Relaxed surfaces of SrCu2As2 (I4/mmm)

Miller indices refer to the conventional cell with roughly a = 4.2 Å, c = 10.8 Å. A slab's termination, or an adsorbate's site, needn't be the most stable one. Unless it was free, the lattice is the bulk crystal's, which may come from another functional.

A (001) slab with O added as an adsorbate (8 As, 8 Cu, 1 O and 4 Sr atoms), relaxed in RPBE with the first 11 atoms held:
21
Lattice="6.0326 0 0 0 6.0326 0 0 0 26.4639" pbc="T T F"
Sr 0 0 6.925
As 3.016 0 7.916
As 0 3.016 7.916
Cu 1.57 1.57 9.262
Cu 4.463 1.57 9.262
Cu 1.57 4.463 9.262
Cu 4.463 4.463 9.262
As 0 0 10.653
As 3.016 3.016 10.706
Sr 3.016 0 11.982
Sr 0 3.016 11.982
As 3.016 3.021 13.366
As 0 6.001 13.372
Cu 1.384 1.577 14.715
Cu 4.648 1.577 14.715
Cu 1.367 4.4 14.799
Cu 4.666 4.4 14.799
As 3.016 6.014 15.841
As 0 2.961 16.279
Sr 3.016 2.725 17.358
O 3.016 0.343 17.594

A (001) slab with O added as an adsorbate (8 As, 8 Cu, 1 O and 4 Sr atoms), relaxed in RPBE with the first 11 atoms held:
21
Lattice="6.0326 0 0 0 6.0326 0 0 0 26.4639" pbc="T T F"
Sr 0 0 6.925
As 3.016 0 7.916
As 0 3.016 7.916
Cu 1.57 1.57 9.262
Cu 4.463 1.57 9.262
Cu 1.57 4.463 9.262
Cu 4.463 4.463 9.262
As 0 0 10.653
As 3.016 3.016 10.706
Sr 3.016 0 11.982
Sr 0 3.016 11.982
As 0.001 0 13.383
As 3.018 3.016 13.365
Cu 1.381 1.607 14.757
Cu 4.656 1.608 14.758
Cu 1.381 4.426 14.757
Cu 4.656 4.425 14.758
As 3.019 0 15.854
As 0.002 3.016 16.28
Sr 3.017 3.016 17.336
O 3.018 0 17.626

A (001) slab (8 As, 8 Cu and 4 Sr atoms), relaxed in RPBE with the first 11 atoms held:
20
Lattice="6.0326 0 0 0 6.0326 0 0 0 26.4639" pbc="T T F"
Sr 0 0 6.925
As 3.016 0 7.916
As 0 3.016 7.916
Cu 1.57 1.57 9.262
Cu 4.463 1.57 9.262
Cu 1.57 4.463 9.262
Cu 4.463 4.463 9.262
As 0 0 10.653
As 3.016 3.016 10.706
Sr 3.016 0 11.982
Sr 0 3.016 11.982
As 0 0 13.254
As 3.016 3.015 13.313
Cu 1.443 1.439 14.705
Cu 4.59 1.439 14.705
Cu 1.44 4.589 14.707
Cu 4.593 4.589 14.707
As 0 3.012 16.043
As 3.016 6.028 16.043
Sr 3.016 3.012 17.032
